Relaxed structures: Pnma Ru4Si3(001) on P21/c Sr2B2O5(001)

2 cells of Ru4Si3(001) on 1 of Sr2B2O5(001), with [100] along [010]; the film is strained by +3.1% and −3.6% in the plane and +0.9% along its normal. The learned potential PET-MAD placed the film on the substrate, for up to three pairs of terminations. DFT then relaxed up to 6 Å on each side of the interface, with the rest of the substrate held and the rest of the film rigid, and the same atoms of each slab alone.

The interface (16 B, 40 O, 32 Ru, 24 Si and 16 Sr atoms), relaxed in r2SCAN+rVV10:
128
Lattice="5.3353 0 0 0 7.7226 0 0 0 53.76" pbc="T T F"
O 4.655 6.994 7.137
Sr 3.099 1.355 7.4
O 1.507 3.147 7.42
O 4.436 3.324 7.594
Sr 2.914 5.225 7.652
B 0.358 3.571 7.984
B 0.14 7.442 8.106
O 1.495 7.328 8.228
O 4.725 0.465 9.113
O 0.604 4.434 9.135
O 3.778 5.241 9.968
B 5.131 5.141 10.087
B 4.945 1.266 10.258
Sr 2.409 7.31 10.681
O 0.817 1.459 10.827
O 3.793 1.725 10.819
Sr 2.191 3.531 11.021
O 0.537 5.647 11.114
O 3.176 7.284 13.038
Sr 4.854 1.72 13.13
O 3.486 3.795 13.284
O 1.132 3.505 13.362
Sr 5.094 5.646 13.465
B 2.296 3.959 13.901
B 2.42 0.102 14.034
O 1.073 0.01 14.171
O 3.22 0.867 14.956
O 2.116 4.722 15.087
O 4.263 5.579 15.872
B 2.916 5.487 16.01
B 3.039 1.631 16.142
Sr 0.241 7.666 16.578
O 4.203 2.085 16.682
O 1.849 1.794 16.759
Sr 0.482 3.87 16.914
O 2.16 6.029 17.005
O 4.827 7.639 18.939
Sr 3.149 2.075 19.031
O 4.517 4.151 19.186
O 1.536 3.86 19.263
Sr 2.909 6.001 19.367
B 0.372 4.314 19.803
B 0.248 0.458 19.935
O 1.595 0.366 20.073
O 4.783 1.223 20.857
O 0.552 5.078 20.989
O 3.74 5.935 21.773
B 5.088 5.843 21.911
B 4.964 1.986 22.044
Sr 2.426 0.299 22.48
O 3.8 2.441 22.583
O 0.819 2.15 22.66
Sr 2.186 4.225 22.815
O 0.508 6.384 22.907
O 3.16 0.37 24.907
Sr 4.825 2.419 24.928
O 1.109 4.187 25.077
O 3.467 4.509 25.068
Sr 5.077 6.37 25.279
B 2.253 4.655 25.641
B 2.384 0.878 25.909
O 1.042 0.748 26.032
O 2.013 5.424 26.797
O 3.16 1.662 26.858
O 4.113 6.307 27.618
B 2.777 6.186 27.748
B 2.9 2.34 28.075
Sr 0.102 0.617 28.461
O 1.678 2.502 28.601
Sr 0.391 4.616 28.623
O 4.051 2.768 28.703
O 1.933 6.684 28.691
Si 4.073 2.734 30.652
Ru 1.644 2.549 30.91
Si 4.244 6.423 30.904
Ru 1.799 6.612 30.895
Ru 4.86 0.767 31.671
Ru 5.174 4.511 31.745
Si 2.135 4.585 32.22
Si 1.927 0.715 32.387
Ru 3.378 2.686 33.037
Ru 3.411 6.456 33.098
Ru 0.733 2.622 33.517
Ru 0.741 6.52 33.491
Si 4.725 0.715 34.12
Si 4.731 4.563 34.164
Ru 2.413 0.708 34.762
Ru 2.374 4.571 34.77
Ru 4.279 2.64 35.713
Ru 4.293 6.501 35.723
Si 1.505 2.628 35.818
Si 1.496 6.509 35.804
Si 3.487 0.713 36.981
Si 3.487 4.574 36.981
Ru 0.642 0.704 37.099
Ru 0.642 4.566 37.099
Ru 2.528 2.639 38.052
Ru 2.528 6.5 38.052
Si 5.014 2.63 38.167
Si 5.014 6.491 38.167
Si 1.631 0.707 39.35
Ru 4.181 0.703 39.445
Si 1.631 4.568 39.35
Ru 4.181 4.565 39.445
Ru 0.74 2.637 40.37
Ru 0.74 6.498 40.37
Si 3.666 2.637 40.92
Si 3.666 6.498 40.92
Ru 2.398 0.708 41.66
Ru 2.398 4.569 41.66
Ru 5.067 0.708 42.111
Ru 5.067 4.569 42.111
Si 0.989 2.637 42.884
Si 0.989 6.499 42.884
Ru 3.41 2.638 43.367
Ru 3.41 6.499 43.367
Ru 1.538 0.707 44.271
Ru 1.538 4.569 44.271
Si 4.266 0.707 44.414
Si 4.266 4.569 44.414
Si 2.336 2.639 45.646
Ru 5.191 2.639 45.619
Si 2.336 6.5 45.646
Ru 5.191 6.501 45.619
Ru 3.284 0.708 46.614
Ru 3.284 4.569 46.614
Si 0.825 0.711 46.674
Si 0.825 4.572 46.674

The strained slab of Pnma Ru4Si3(001) alone (32 Ru and 24 Si atoms), relaxed in r2SCAN+rVV10:
56
Lattice="5.3353 0 0 0 7.7226 0 0 0 30.24" pbc="T T F"
Si 4.049 2.623 7.153
Si 4.048 6.481 7.153
Ru 1.554 2.621 7.302
Ru 1.553 6.483 7.303
Ru 4.968 0.691 8.093
Ru 4.973 4.552 8.094
Si 1.978 0.691 8.684
Si 1.982 4.552 8.683
Ru 3.301 2.622 9.424
Ru 3.301 6.482 9.424
Ru 0.645 2.621 9.886
Ru 0.645 6.483 9.887
Si 4.653 0.691 10.516
Si 4.653 4.553 10.517
Ru 2.306 0.69 11.134
Ru 2.306 4.551 11.134
Ru 4.208 2.622 12.085
Ru 4.208 6.484 12.085
Si 1.425 2.62 12.186
Si 1.425 6.481 12.187
Si 3.404 0.696 13.351
Si 3.404 4.558 13.351
Ru 0.558 0.688 13.469
Ru 0.558 4.549 13.469
Ru 2.445 2.622 14.423
Ru 2.445 6.483 14.423
Si 4.931 2.613 14.537
Si 4.931 6.474 14.537
Si 1.547 0.69 15.721
Si 1.547 4.551 15.721
Ru 4.098 0.686 15.815
Ru 4.098 4.548 15.815
Ru 0.657 2.62 16.741
Ru 0.657 6.481 16.741
Si 3.582 2.62 17.29
Si 3.582 6.481 17.29
Ru 2.315 0.691 18.03
Ru 2.315 4.553 18.03
Ru 4.983 0.691 18.481
Ru 4.983 4.552 18.481
Si 0.905 2.62 19.254
Si 0.905 6.482 19.254
Ru 3.326 2.621 19.737
Ru 3.326 6.482 19.737
Ru 1.454 0.691 20.641
Ru 1.454 4.552 20.641
Si 4.182 0.69 20.785
Si 4.182 4.552 20.785
Si 2.252 2.622 22.017
Ru 5.107 2.623 21.989
Si 2.252 6.484 22.017
Ru 5.107 6.484 21.989
Si 0.742 0.694 23.044
Ru 3.201 0.691 22.984
Si 0.742 4.555 23.044
Ru 3.201 4.552 22.984

The interface (16 B, 40 O, 32 Ru, 24 Si and 16 Sr atoms), relaxed in r2SCAN+rVV10:
128
Lattice="5.3353 0 0 0 7.7226 0 0 0 53.76" pbc="T T F"
O 4.655 6.994 7.107
Sr 3.099 1.355 7.37
O 1.507 3.147 7.39
O 4.436 3.324 7.565
Sr 2.914 5.225 7.622
B 0.358 3.571 7.954
B 0.14 7.442 8.077
O 1.495 7.328 8.198
O 4.725 0.465 9.084
O 0.604 4.434 9.106
O 3.778 5.241 9.939
B 5.131 5.141 10.057
B 4.945 1.266 10.228
Sr 2.409 7.31 10.651
O 0.817 1.459 10.798
O 3.793 1.725 10.79
Sr 2.191 3.531 10.991
O 0.537 5.647 11.084
O 3.176 7.284 13.008
Sr 4.854 1.72 13.1
O 1.132 3.505 13.332
O 3.486 3.795 13.255
Sr 5.094 5.646 13.436
B 2.296 3.959 13.872
B 2.42 0.102 14.004
O 1.073 0.01 14.142
O 3.22 0.867 14.926
O 2.116 4.722 15.058
O 4.263 5.579 15.842
B 2.916 5.487 15.98
B 3.039 1.631 16.113
Sr 0.241 7.666 16.549
O 1.849 1.794 16.73
O 4.203 2.085 16.652
Sr 0.482 3.87 16.884
O 2.16 6.029 16.976
O 4.827 7.639 18.91
Sr 3.149 2.075 19.001
O 1.536 3.86 19.233
O 4.517 4.151 19.156
Sr 2.909 6.001 19.337
B 0.372 4.314 19.773
B 0.248 0.458 19.905
O 1.595 0.366 20.043
O 4.783 1.223 20.828
O 0.552 5.078 20.959
O 3.74 5.935 21.744
B 5.088 5.843 21.882
B 4.964 1.986 22.014
Sr 2.426 0.299 22.45
O 0.819 2.15 22.631
O 3.8 2.441 22.554
Sr 2.186 4.225 22.786
O 0.508 6.384 22.877
O 3.157 0.379 24.887
Sr 4.825 2.419 24.899
O 1.105 4.188 25.031
O 3.463 4.507 25.048
Sr 5.077 6.371 25.249
B 2.244 4.641 25.614
B 2.381 0.887 25.889
O 1.04 0.75 26.014
O 3.157 1.674 26.84
O 1.996 5.385 26.784
O 4.087 6.327 27.571
B 2.751 6.193 27.697
B 2.88 2.352 28.054
Sr 0.09 0.636 28.446
O 1.645 2.558 28.532
Sr 0.321 4.656 28.624
O 1.902 6.726 28.615
O 4.032 2.734 28.721
Si 4.074 2.725 30.67
Ru 1.686 2.686 30.839
Ru 1.835 6.591 30.802
Si 4.276 6.555 30.955
Ru 5.076 0.871 31.849
Si 2.625 0.79 31.916
Ru 5.118 4.543 31.857
Si 2.624 4.624 31.864
Si 0.702 6.567 33.015
Si 0.796 2.703 33.138
Ru 3.388 2.717 33.234
Ru 3.444 6.554 33.221
Ru 1.557 0.74 34.145
Ru 1.558 4.669 34.151
Si 3.945 0.774 34.663
Si 3.945 4.636 34.679
Ru 5.224 2.7 35.394
Ru 5.232 6.571 35.402
Ru 2.554 2.704 35.876
Ru 2.554 6.566 35.876
Si 1.278 0.775 36.61
Si 1.278 4.636 36.61
Ru 4.21 0.773 37.165
Ru 4.21 4.635 37.165
Ru 0.774 2.707 38.089
Ru 0.774 6.568 38.089
Si 3.321 2.704 38.188
Si 3.321 6.565 38.188
Si 5.273 0.781 39.368
Si 5.273 4.642 39.368
Ru 2.428 0.772 39.486
Ru 2.428 4.633 39.486
Ru 4.314 2.706 40.44
Ru 4.314 6.568 40.44
Si 1.465 2.697 40.554
Si 1.465 6.559 40.554
Si 3.416 0.774 41.738
Si 3.416 4.636 41.738
Ru 0.632 0.771 41.833
Ru 0.632 4.632 41.833
Ru 2.53 2.703 42.762
Ru 2.53 6.564 42.762
Si 0.147 2.702 43.354
Si 0.147 6.563 43.354
Ru 4.178 0.772 44.024
Ru 4.178 4.633 44.024
Ru 1.514 0.772 44.445
Ru 1.514 4.633 44.445
Si 2.813 2.703 45.267
Si 2.813 6.564 45.267
Ru 5.206 2.704 45.8
Ru 5.206 6.565 45.8
Ru 3.252 0.774 46.592
Ru 3.252 4.636 46.592
Si 0.786 0.775 46.725
Si 0.786 4.636 46.725

The strained slab of Pnma Ru4Si3(001) alone (32 Ru and 24 Si atoms), relaxed in r2SCAN+rVV10:
56
Lattice="5.3353 0 0 0 7.7226 0 0 0 30.24" pbc="T T F"
Si 4.161 2.715 7.132
Si 4.161 6.576 7.132
Ru 1.656 2.715 7.216
Ru 1.656 6.576 7.216
Ru 5.141 0.784 8.131
Ru 5.141 4.646 8.131
Si 2.63 0.784 8.201
Si 2.63 4.646 8.201
Si 0.689 2.715 9.433
Si 0.689 6.576 9.433
Ru 3.428 2.715 9.529
Ru 3.428 6.576 9.529
Ru 1.538 0.784 10.466
Ru 1.538 4.646 10.466
Si 3.916 0.784 10.997
Si 3.916 4.646 10.997
Ru 5.208 2.715 11.732
Ru 5.208 6.576 11.732
Ru 2.538 2.715 12.201
Ru 2.538 6.576 12.201
Si 1.262 0.785 12.936
Si 1.262 4.647 12.936
Ru 4.194 0.784 13.49
Ru 4.194 4.645 13.49
Ru 0.758 2.718 14.415
Ru 0.758 6.579 14.415
Si 3.305 2.715 14.514
Si 3.305 6.576 14.514
Si 5.257 0.792 15.694
Si 5.257 4.653 15.694
Ru 2.412 0.783 15.812
Ru 2.412 4.644 15.812
Ru 4.298 2.717 16.766
Ru 4.298 6.578 16.766
Si 1.449 2.708 16.88
Si 1.449 6.569 16.88
Si 3.401 0.785 18.064
Si 3.401 4.646 18.064
Ru 0.616 0.782 18.158
Ru 0.616 4.643 18.158
Ru 2.514 2.714 19.087
Ru 2.514 6.575 19.087
Si 0.131 2.713 19.68
Si 0.131 6.574 19.68
Ru 4.162 0.782 20.35
Ru 4.162 4.644 20.35
Ru 1.499 0.783 20.771
Ru 1.499 4.644 20.771
Si 2.797 2.714 21.593
Si 2.797 6.575 21.593
Ru 5.19 2.715 22.126
Ru 5.19 6.576 22.126
Ru 3.236 0.785 22.917
Ru 3.236 4.646 22.917
Si 0.771 0.786 23.051
Si 0.771 4.647 23.051

The interface (16 B, 40 O, 32 Ru, 24 Si and 16 Sr atoms), relaxed in r2SCAN+rVV10:
128
Lattice="5.3353 0 0 0 7.7226 0 0 0 53.76" pbc="T T F"
O 4.655 6.994 7.193
Sr 3.099 1.355 7.456
O 1.507 3.147 7.476
O 4.436 3.324 7.65
Sr 2.914 5.225 7.708
B 0.358 3.571 8.04
B 0.14 7.442 8.162
O 1.495 7.328 8.284
O 4.725 0.465 9.169
O 0.604 4.434 9.191
O 3.778 5.241 10.024
B 5.131 5.141 10.143
B 4.945 1.266 10.314
Sr 2.409 7.31 10.737
O 0.817 1.459 10.883
O 3.793 1.725 10.875
Sr 2.191 3.531 11.077
O 0.537 5.647 11.17
O 3.176 7.284 13.094
Sr 4.854 1.72 13.185
O 3.486 3.795 13.34
O 1.132 3.505 13.418
Sr 5.094 5.646 13.521
B 2.296 3.959 13.957
B 2.42 0.102 14.089
O 1.073 0.01 14.227
O 3.22 0.867 15.012
O 2.116 4.722 15.143
O 4.263 5.579 15.928
B 2.916 5.487 16.066
B 3.039 1.631 16.198
Sr 0.241 7.666 16.634
O 4.203 2.085 16.738
O 1.849 1.794 16.815
Sr 0.482 3.87 16.97
O 2.16 6.029 17.061
O 4.827 7.639 18.995
Sr 3.149 2.075 19.087
O 4.517 4.151 19.242
O 1.536 3.86 19.319
Sr 2.909 6.001 19.423
B 0.372 4.314 19.859
B 0.248 0.458 19.991
O 1.595 0.366 20.129
O 4.783 1.223 20.913
O 0.552 5.078 21.045
O 3.74 5.935 21.829
B 5.088 5.843 21.967
B 4.964 1.986 22.1
Sr 2.426 0.299 22.536
O 3.8 2.441 22.639
O 0.819 2.15 22.716
Sr 2.186 4.225 22.872
O 0.508 6.384 22.963
O 3.168 0.383 24.985
Sr 4.828 2.42 24.977
O 1.109 4.182 25.107
O 3.467 4.507 25.132
Sr 5.084 6.368 25.335
B 2.247 4.63 25.697
B 2.392 0.895 25.984
O 1.049 0.763 26.099
O 3.169 1.681 26.942
O 1.993 5.362 26.873
O 4.075 6.324 27.657
B 2.737 6.201 27.765
B 2.874 2.363 28.153
Sr 0.056 0.66 28.499
O 1.626 2.567 28.597
O 1.872 6.771 28.645
Sr 0.328 4.664 28.724
O 4.015 2.751 28.84
Si 4.075 2.74 30.821
Ru 1.78 6.682 30.832
Ru 1.631 2.613 30.909
Si 4.26 6.562 31.025
Si 2.491 4.641 31.77
Ru 5.198 4.595 32.011
Si 2.503 0.79 32.087
Ru 5.056 0.838 32.07
Si 0.843 6.568 33.112
Si 0.887 2.724 33.22
Ru 3.321 2.805 33.193
Ru 3.339 6.487 33.182
Ru 1.638 0.759 34.423
Si 4.167 0.79 34.355
Si 4.304 4.645 34.397
Ru 1.565 4.671 34.489
Ru 5.096 2.692 35.42
Ru 5.09 6.604 35.418
Si 2.149 2.719 35.904
Si 2.129 6.579 35.95
Ru 3.401 0.789 36.668
Ru 3.401 4.65 36.668
Ru 0.733 0.787 37.125
Ru 0.733 4.648 37.125
Si 4.791 2.719 37.859
Si 4.791 6.58 37.859
Ru 2.388 2.717 38.414
Ru 2.388 6.578 38.414
Ru 4.288 0.789 39.338
Ru 4.288 4.651 39.338
Si 1.499 0.786 39.437
Si 1.499 4.648 39.437
Si 3.451 2.725 40.618
Si 3.451 6.586 40.618
Ru 0.606 2.716 40.736
Ru 0.606 6.577 40.736
Ru 2.492 0.789 41.689
Ru 2.492 4.65 41.689
Si 4.978 0.78 41.804
Si 4.978 4.641 41.804
Si 1.564 2.719 42.964
Si 1.564 6.58 42.964
Ru 4.136 2.716 43.082
Ru 4.136 6.577 43.082
Ru 0.676 0.787 43.992
Ru 0.676 4.648 43.992
Si 3.455 0.786 44.338
Si 3.455 4.647 44.338
Ru 2.273 2.718 45.267
Ru 2.273 6.579 45.267
Ru 4.965 2.716 45.736
Ru 4.965 6.577 45.736
Si 1.197 0.786 46.41
Si 1.197 4.648 46.41
Ru 3.689 0.783 46.651
Ru 3.689 4.645 46.651

The strained slab of Pnma Ru4Si3(001) alone (32 Ru and 24 Si atoms), relaxed in r2SCAN+rVV10:
56
Lattice="5.3353 0 0 0 7.7226 0 0 0 28.8" pbc="T T F"
Ru 1.603 2.73 6.513
Si 4.166 2.725 6.512
Ru 1.603 6.584 6.513
Si 4.167 6.589 6.511
Si 2.43 0.796 7.577
Ru 5.17 0.796 7.649
Si 2.445 4.657 7.578
Ru 5.164 4.657 7.651
Si 0.847 2.727 8.79
Ru 3.361 2.723 8.758
Si 0.847 6.587 8.79
Ru 3.361 6.591 8.757
Si 4.25 0.796 9.948
Si 4.243 4.657 9.946
Ru 1.63 0.796 10.042
Ru 1.633 4.657 10.039
Ru 5.11 2.728 11.008
Ru 5.109 6.587 11.008
Si 2.147 2.727 11.532
Si 2.147 6.588 11.532
Ru 3.424 0.797 12.26
Ru 3.424 4.658 12.26
Ru 0.755 0.795 12.717
Ru 0.755 4.656 12.717
Si 4.814 2.727 13.451
Si 4.814 6.588 13.451
Ru 2.411 2.725 14.006
Ru 2.411 6.587 14.006
Ru 4.31 0.798 14.93
Ru 4.31 4.659 14.93
Si 1.522 0.794 15.029
Si 1.522 4.656 15.029
Si 3.474 2.733 16.209
Si 3.474 6.594 16.209
Ru 0.629 2.724 16.327
Ru 0.629 6.585 16.327
Ru 2.515 0.797 17.281
Ru 2.515 4.658 17.281
Si 5.001 0.788 17.395
Si 5.001 4.649 17.395
Si 1.587 2.727 18.555
Si 1.587 6.588 18.555
Ru 4.159 2.724 18.674
Ru 4.159 6.585 18.674
Ru 0.699 0.795 19.583
Ru 0.699 4.656 19.583
Si 3.477 0.794 19.929
Si 3.477 4.655 19.929
Ru 2.296 2.726 20.859
Ru 2.296 6.587 20.859
Ru 4.988 2.724 21.328
Ru 4.988 6.585 21.328
Si 1.22 0.795 22.002
Si 1.22 4.656 22.002
Ru 3.712 0.791 22.242
Ru 3.712 4.653 22.242
